Relaxed surfaces of Nb2Fe9Ni3P7 (P-6)

Miller indices refer to the conventional cell with roughly a = 8.8 Å, c = 3.5 Å. A slab's termination, or an adsorbate's site, needn't be the most stable one. Unless it was free, the lattice is the bulk crystal's, which may come from another functional.

A (12-31) slab (36 Fe, 8 Nb, 12 Ni and 28 P atoms, net moment 43 μB), relaxed in RPBE with the first 45 atoms held:
84
Lattice="9.6129 0 0 -1.4744 11.3433 0 0 0 22.9052" pbc="T T F"
P -0.845 8.929 6.053
P 1.494 2.491 6.197
P 8.011 4.033 6.311
P 4.875 5.761 6.267
Fe 6.917 1.976 6.439
Fe -0.829 11.335 6.528
Ni 3.071 1.041 6.639
Fe 3.308 3.75 6.628
Fe 4.854 7.93 6.745
Fe 1.131 9.912 6.714
Ni 2.813 6.292 6.834
Nb 7.456 6.565 6.842
Fe 6.797 9.474 6.761
Fe 0.68 4.785 6.959
Fe 0.614 7.472 6.964
P 4.885 2.153 7.183
Fe 5.998 4.201 7.235
Nb 4.03 10.822 7.229
P 8.087 0.285 7.259
Ni 9.215 2.371 7.305
P 2.732 8.485 7.318
P 2.06 0.011 8.403
P 2.666 4.864 8.491
P 6.24 8.204 8.458
Fe 1.831 2.557 8.632
Fe 8.213 4.38 8.576
P -0.303 6.378 8.612
Fe 4.763 6.124 8.733
Nb -0.808 9.051 8.868
Fe 0.06 0.523 9.03
Fe 4.015 1.029 8.988
Ni 4.307 3.529 8.959
Fe 6.049 10.401 9.041
Ni 4.184 8.712 9.123
Nb 6.806 1.894 9.245
Fe 2.07 7.129 9.239
Fe 1.94 9.852 9.219
P 6.262 4.587 9.501
Fe 7.329 6.651 9.486
P -0.212 2.752 9.626
Ni 0.838 4.785 9.653
P 3.946 10.902 9.74
P 3.393 2.443 10.666
P 7.573 10.637 10.72
P 3.998 7.297 10.754
Fe -0.068 6.86 10.801
Fe 3.184 4.99 10.937
P 1.03 8.851 10.888
Fe 6.046 8.563 11.056
Nb 1.983 0.178 11.159
Fe 8.871 1.49 11.326
Fe 1.37 2.968 11.321
Fe 5.378 3.467 11.304
Ni 5.63 5.939 11.253
Ni 5.513 11.089 11.416
Fe 4.744 0.937 11.461
Nb 8.173 4.312 11.48
Fe 3.393 9.59 11.545
P 7.583 7.073 11.745
P 1.126 5.216 11.846
Fe -0.937 9.095 11.781
Ni 2.177 7.255 11.924
P 6.792 1.947 11.996
P 0.732 1.821 13.125
P 4.618 4.919 13.1
Fe 1.257 9.31 13.097
Nb 3.273 2.641 13.156
Fe 4.517 7.409 13.155
Fe 7.499 11.028 13.159
P 5.378 9.782 13.287
P 2.401 11.339 13.306
Fe 6.695 5.884 13.516
Nb -0.145 6.8 13.508
Fe 0.639 3.99 13.559
Ni 6.978 8.35 13.554
Fe 6.094 0.656 13.668
Ni 8.281 2.247 13.696
Fe 6.171 3.424 13.712
Fe 2.554 5.464 13.671
Fe 1.72 0.037 13.904
P -0.729 9.33 14.118
P 2.363 7.657 14.192
Ni 3.459 9.595 14.195
P 8.244 4.465 14.284

A (12-31) slab with H added as an adsorbate (36 Fe, 1 H, 8 Nb, 12 Ni and 28 P atoms, net moment 43.1 μB), relaxed in RPBE with the first 45 atoms held:
85
Lattice="9.6129 0 0 -1.4744 11.3433 0 0 0 22.9052" pbc="T T F"
P 8.239 4.446 6.106
P 2.369 7.647 6.227
Ni 3.464 9.584 6.242
P -0.734 9.323 6.315
Fe 1.712 0.027 6.519
Fe 6.098 0.652 6.743
Ni 8.276 2.231 6.719
Fe 6.165 3.428 6.685
Fe 2.563 5.447 6.725
Fe 0.634 3.957 6.832
Fe 6.68 5.867 6.881
Nb -0.141 6.79 6.875
Ni 6.973 8.342 6.881
P 2.392 11.325 7.103
P 5.373 9.775 7.173
P 0.725 1.804 7.313
Nb 3.266 2.63 7.252
P 4.617 4.901 7.345
Fe 4.514 7.392 7.268
Fe 1.253 9.292 7.328
Fe 7.489 11.019 7.264
P 6.753 1.991 8.403
P 1.121 5.184 8.517
Ni 2.171 7.217 8.489
P 7.595 7.02 8.641
Fe -0.951 9.083 8.657
Fe 4.748 0.941 8.923
Nb 8.138 4.326 8.897
Fe 3.402 9.561 8.904
Ni 5.517 11.144 9.02
Fe 8.856 1.489 9.102
Fe 1.393 2.955 9.112
Fe 5.347 3.462 9.155
Ni 5.64 5.961 9.183
Nb 1.999 0.14 9.274
Fe 6.096 8.556 9.409
Fe 3.164 4.989 9.51
P 1.029 8.811 9.53
Fe -0.067 6.812 9.567
P 3.393 2.443 9.74
P 3.998 7.297 9.652
P 7.573 10.637 9.685
P 3.946 10.902 10.666
P -0.212 2.752 10.78
Ni 0.838 4.785 10.752
P 6.246 4.57 10.91
Fe 7.33 6.63 10.922
Nb 6.825 1.871 11.187
Fe 2.075 7.124 11.198
Ni 4.177 8.694 11.293
Fe 1.9 9.818 11.253
Fe 0.037 0.56 11.367
Fe 3.983 1.022 11.402
Ni 4.299 3.524 11.433
Fe 6.07 10.398 11.378
Nb -0.866 9.108 11.536
Fe 4.757 6.119 11.705
Fe 1.845 2.552 11.79
Fe 8.198 4.337 11.829
P -0.289 6.363 11.767
P 6.237 8.228 11.931
P 2.061 0.072 11.992
P 2.666 4.914 11.953
P 8.129 0.295 13.133
Ni 9.238 2.383 13.131
P 2.719 8.468 13.097
P 4.898 2.132 13.204
Fe 5.992 4.185 13.173
Nb 4.096 10.763 13.199
Fe 0.599 7.497 13.401
Fe 0.672 4.805 13.452
Nb 7.446 6.559 13.534
Ni 2.807 6.299 13.628
Fe 4.838 7.924 13.675
Fe 6.779 9.483 13.679
Fe 1.143 9.932 13.72
Ni 3.1 1.037 13.784
Fe 3.32 3.746 13.774
Fe -0.807 11.334 13.851
Fe 6.931 1.969 13.963
P 8.009 4.037 14.102
P 1.518 2.483 14.223
P 4.88 5.752 14.15
P -0.847 8.942 14.321
H 5.219 9.458 14.436

A (12-31) slab with H added as an adsorbate (36 Fe, 1 H, 8 Nb, 12 Ni and 28 P atoms, net moment 43.9 μB), relaxed in RPBE with the first 45 atoms held:
85
Lattice="9.6129 0 0 -1.4744 11.3433 0 0 0 22.9052" pbc="T T F"
P -0.845 8.929 6.053
P 1.494 2.491 6.197
P 8.011 4.033 6.311
P 4.875 5.761 6.267
Fe 6.917 1.976 6.439
Fe -0.829 11.335 6.528
Ni 3.071 1.041 6.639
Fe 3.308 3.75 6.628
Fe 4.854 7.93 6.745
Fe 1.131 9.912 6.714
Ni 2.813 6.292 6.834
Nb 7.456 6.565 6.842
Fe 6.797 9.474 6.761
Fe 0.68 4.785 6.959
Fe 0.614 7.472 6.964
P 4.885 2.153 7.183
Fe 5.998 4.201 7.235
Nb 4.03 10.822 7.229
P 8.087 0.285 7.259
Ni 9.215 2.371 7.305
P 2.732 8.485 7.318
P 2.06 0.011 8.403
P 2.666 4.864 8.491
P 6.24 8.204 8.458
Fe 1.831 2.557 8.632
Fe 8.213 4.38 8.576
P -0.303 6.378 8.612
Fe 4.763 6.124 8.733
Nb -0.808 9.051 8.868
Fe 0.06 0.523 9.03
Fe 4.015 1.029 8.988
Ni 4.307 3.529 8.959
Fe 6.049 10.401 9.041
Ni 4.184 8.712 9.123
Nb 6.806 1.894 9.245
Fe 2.07 7.129 9.239
Fe 1.94 9.852 9.219
P 6.262 4.587 9.501
Fe 7.329 6.651 9.486
P -0.212 2.752 9.626
Ni 0.838 4.785 9.653
P 3.946 10.902 9.74
P 3.393 2.443 10.666
P 7.573 10.637 10.72
P 3.998 7.297 10.754
Fe -0.064 6.858 10.804
P 1.035 8.849 10.892
Fe 3.178 4.985 10.957
Fe 6.056 8.566 11.042
Nb 1.985 0.181 11.155
Ni 5.635 5.945 11.247
Fe 8.869 1.486 11.319
Fe 1.369 2.973 11.325
Fe 5.371 3.472 11.303
Ni 5.513 11.087 11.417
Fe 4.743 0.938 11.462
Nb 8.185 4.303 11.488
Fe 3.402 9.586 11.544
P 7.586 7.076 11.745
Fe -0.935 9.096 11.777
P 1.113 5.209 11.861
Ni 2.177 7.247 11.93
P 6.789 1.949 11.987
P 0.704 1.806 13.096
P 4.644 4.955 13.081
Fe 4.52 7.435 13.147
Fe 1.254 9.31 13.095
Nb 3.238 2.711 13.169
Fe 7.494 11.025 13.159
P 3.865 0.013 13.293
P 5.37 9.786 13.289
Fe 6.71 5.9 13.516
Nb -0.147 6.817 13.505
Fe 0.666 3.98 13.6
Ni 6.98 8.364 13.553
Fe 6.092 0.668 13.668
Ni 8.273 2.255 13.689
Fe 6.164 3.434 13.695
Fe 2.58 5.485 13.702
Fe 1.721 0.052 13.906
P -0.726 9.342 14.112
P 2.372 7.678 14.188
Ni 3.45 9.621 14.197
P 8.245 4.463 14.263
H 2.144 3.967 14.486

A (12-31) slab with H added as an adsorbate (36 Fe, 1 H, 8 Nb, 12 Ni and 28 P atoms, net moment 43.1 μB), relaxed in RPBE with the first 45 atoms held:
85
Lattice="9.6129 0 0 -1.4744 11.3433 0 0 0 22.9052" pbc="T T F"
P 8.239 4.446 6.106
P 2.369 7.647 6.227
Ni 3.464 9.584 6.242
P -0.734 9.323 6.315
Fe 1.712 0.027 6.519
Fe 6.098 0.652 6.743
Ni 8.276 2.231 6.719
Fe 6.165 3.428 6.685
Fe 2.563 5.447 6.725
Fe 0.634 3.957 6.832
Fe 6.68 5.867 6.881
Nb -0.141 6.79 6.875
Ni 6.973 8.342 6.881
P 2.392 11.325 7.103
P 5.373 9.775 7.173
P 0.725 1.804 7.313
Nb 3.266 2.63 7.252
P 4.617 4.901 7.345
Fe 4.514 7.392 7.268
Fe 1.253 9.292 7.328
Fe 7.489 11.019 7.264
P 6.753 1.991 8.403
P 1.121 5.184 8.517
Ni 2.171 7.217 8.489
P 7.595 7.02 8.641
Fe -0.951 9.083 8.657
Fe 4.748 0.941 8.923
Nb 8.138 4.326 8.897
Fe 3.402 9.561 8.904
Ni 5.517 11.144 9.02
Fe 8.856 1.489 9.102
Fe 1.393 2.955 9.112
Fe 5.347 3.462 9.155
Ni 5.64 5.961 9.183
Nb 1.999 0.14 9.274
Fe 6.096 8.556 9.409
Fe 3.164 4.989 9.51
P 1.029 8.811 9.53
Fe -0.067 6.812 9.567
P 3.393 2.443 9.74
P 3.998 7.297 9.652
P 7.573 10.637 9.685
P 3.946 10.902 10.666
P -0.212 2.752 10.78
Ni 0.838 4.785 10.752
P 6.245 4.569 10.907
Fe 7.336 6.62 10.909
Nb 6.815 1.87 11.189
Fe 2.082 7.124 11.197
Ni 4.169 8.705 11.291
Fe 1.891 9.824 11.259
Fe 0.038 0.549 11.376
Fe 3.985 1.021 11.415
Ni 4.293 3.529 11.43
Fe 6.072 10.403 11.371
Nb -0.832 9.097 11.534
Fe 4.753 6.123 11.69
Fe 1.846 2.537 11.786
Fe 8.197 4.338 11.828
P -0.284 6.361 11.768
P 6.24 8.223 11.888
P 2.06 0.072 12.014
P 2.663 4.925 11.955
Ni 9.213 2.372 13.118
P 2.732 8.479 13.093
P 8.063 0.289 13.16
P 4.881 2.173 13.208
Fe 5.987 4.207 13.171
Nb 3.972 10.838 13.197
Fe 0.61 7.502 13.4
Fe 0.671 4.798 13.45
Nb 7.456 6.583 13.528
Ni 2.808 6.312 13.633
Fe 4.868 7.931 13.643
Fe 6.791 9.466 13.619
Fe 3.304 3.763 13.77
Fe 1.147 9.926 13.775
Fe -0.839 11.321 13.847
Ni 3.085 1.061 13.85
Fe 6.915 1.998 13.982
P 8.005 4.052 14.1
P 1.488 2.524 14.216
P 4.881 5.772 14.151
P -0.853 8.927 14.341
H 2.339 11.019 14.531

A (12-31) slab with OH added as an adsorbate (36 Fe, 1 H, 8 Nb, 12 Ni, 1 O and 28 P atoms, net moment 42.2 μB), relaxed in RPBE with the first 45 atoms held:
86
Lattice="9.6129 0 0 -1.4744 11.3433 0 0 0 22.9052" pbc="T T F"
P 8.239 4.446 6.106
P 2.369 7.647 6.227
Ni 3.464 9.584 6.242
P -0.734 9.323 6.315
Fe 1.712 0.027 6.519
Fe 6.098 0.652 6.743
Ni 8.276 2.231 6.719
Fe 6.165 3.428 6.685
Fe 2.563 5.447 6.725
Fe 0.634 3.957 6.832
Fe 6.68 5.867 6.881
Nb -0.141 6.79 6.875
Ni 6.973 8.342 6.881
P 2.392 11.325 7.103
P 5.373 9.775 7.173
P 0.725 1.804 7.313
Nb 3.266 2.63 7.252
P 4.617 4.901 7.345
Fe 4.514 7.392 7.268
Fe 1.253 9.292 7.328
Fe 7.489 11.019 7.264
P 6.753 1.991 8.403
P 1.121 5.184 8.517
Ni 2.171 7.217 8.489
P 7.595 7.02 8.641
Fe -0.951 9.083 8.657
Fe 4.748 0.941 8.923
Nb 8.138 4.326 8.897
Fe 3.402 9.561 8.904
Ni 5.517 11.144 9.02
Fe 8.856 1.489 9.102
Fe 1.393 2.955 9.112
Fe 5.347 3.462 9.155
Ni 5.64 5.961 9.183
Nb 1.999 0.14 9.274
Fe 6.096 8.556 9.409
Fe 3.164 4.989 9.51
P 1.029 8.811 9.53
Fe -0.067 6.812 9.567
P 3.393 2.443 9.74
P 3.998 7.297 9.652
P 7.573 10.637 9.685
P 3.946 10.902 10.666
P -0.212 2.752 10.78
Ni 0.838 4.785 10.752
P 6.242 4.572 10.911
Fe 7.327 6.632 10.924
Nb 6.82 1.87 11.184
Fe 2.062 7.126 11.193
Fe 1.902 9.827 11.245
Ni 4.175 8.696 11.295
Fe 0.039 0.562 11.36
Fe 3.995 1.02 11.416
Ni 4.301 3.521 11.433
Fe 6.065 10.401 11.379
Nb -0.865 9.099 11.525
Fe 4.753 6.118 11.701
Fe 1.85 2.543 11.787
Fe 8.194 4.337 11.827
P -0.291 6.362 11.761
P 6.234 8.232 11.934
P 2.061 0.07 11.996
P 2.668 4.913 11.95
P 8.155 0.309 13.109
Ni 9.246 2.391 13.133
P 2.679 8.441 13.06
P 4.898 2.131 13.21
Fe 5.989 4.186 13.179
Nb 4.082 10.743 13.226
Fe 0.572 7.482 13.407
Fe 0.667 4.813 13.463
Nb 7.443 6.536 13.523
Ni 2.803 6.293 13.627
Fe 4.829 7.945 13.662
Fe 6.761 9.475 13.704
Fe 1.149 9.923 13.72
Ni 3.105 1.031 13.793
Fe 3.318 3.746 13.772
Fe 0.682 0.003 13.851
Fe 6.934 1.964 13.955
P 8.007 4.033 14.103
P 4.882 5.774 14.141
P 1.526 2.483 14.227
P -0.846 8.952 14.31
O 5.051 9.567 14.862
H 5.039 9.512 15.829

A (12-31) slab (36 Fe, 8 Nb, 12 Ni and 28 P atoms, net moment 42.9 μB), relaxed in RPBE with the first 45 atoms held:
84
Lattice="9.6129 0 0 -1.4744 11.3433 0 0 0 22.9052" pbc="T T F"
P 8.239 4.446 6.106
P 2.369 7.647 6.227
Ni 3.464 9.584 6.242
P -0.734 9.323 6.315
Fe 1.712 0.027 6.519
Fe 6.098 0.652 6.743
Ni 8.276 2.231 6.719
Fe 6.165 3.428 6.685
Fe 2.563 5.447 6.725
Fe 0.634 3.957 6.832
Fe 6.68 5.867 6.881
Nb -0.141 6.79 6.875
Ni 6.973 8.342 6.881
P 2.392 11.325 7.103
P 5.373 9.775 7.173
P 0.725 1.804 7.313
Nb 3.266 2.63 7.252
P 4.617 4.901 7.345
Fe 4.514 7.392 7.268
Fe 1.253 9.292 7.328
Fe 7.489 11.019 7.264
P 6.753 1.991 8.403
P 1.121 5.184 8.517
Ni 2.171 7.217 8.489
P 7.595 7.02 8.641
Fe -0.951 9.083 8.657
Fe 4.748 0.941 8.923
Nb 8.138 4.326 8.897
Fe 3.402 9.561 8.904
Ni 5.517 11.144 9.02
Fe 8.856 1.489 9.102
Fe 1.393 2.955 9.112
Fe 5.347 3.462 9.155
Ni 5.64 5.961 9.183
Nb 1.999 0.14 9.274
Fe 6.096 8.556 9.409
Fe 3.164 4.989 9.51
P 1.029 8.811 9.53
Fe -0.067 6.812 9.567
P 3.393 2.443 9.74
P 3.998 7.297 9.652
P 7.573 10.637 9.685
P 3.946 10.902 10.666
P -0.212 2.752 10.78
Ni 0.838 4.785 10.752
P 6.245 4.569 10.91
Fe 7.335 6.62 10.911
Nb 6.823 1.882 11.185
Fe 2.081 7.131 11.204
Ni 4.169 8.699 11.296
Fe 1.896 9.822 11.257
Fe 0.032 0.55 11.377
Fe 3.985 1.02 11.414
Ni 4.293 3.526 11.435
Fe 6.063 10.406 11.378
Nb -0.847 9.089 11.521
Fe 4.755 6.122 11.695
Fe 1.84 2.553 11.79
Fe 8.198 4.337 11.831
P -0.285 6.362 11.769
P 6.238 8.223 11.895
P 2.056 0.07 12
P 2.666 4.927 11.957
Ni 9.216 2.375 13.125
P 2.74 8.503 13.13
P 8.084 0.289 13.163
P 4.877 2.16 13.218
Fe 5.988 4.2 13.175
Nb 4.029 10.837 13.18
Fe 0.676 4.797 13.448
Fe 0.612 7.487 13.413
Nb 7.454 6.575 13.53
Ni 2.813 6.32 13.631
Fe 6.79 9.466 13.63
Fe 4.873 7.934 13.651
Fe 1.119 9.932 13.713
Ni 3.072 1.053 13.784
Fe 3.305 3.761 13.779
Fe -0.832 11.336 13.867
Fe 6.909 1.982 13.973
P 8.004 4.043 14.103
P 1.494 2.502 14.223
P 4.883 5.771 14.152
P -0.853 8.923 14.334
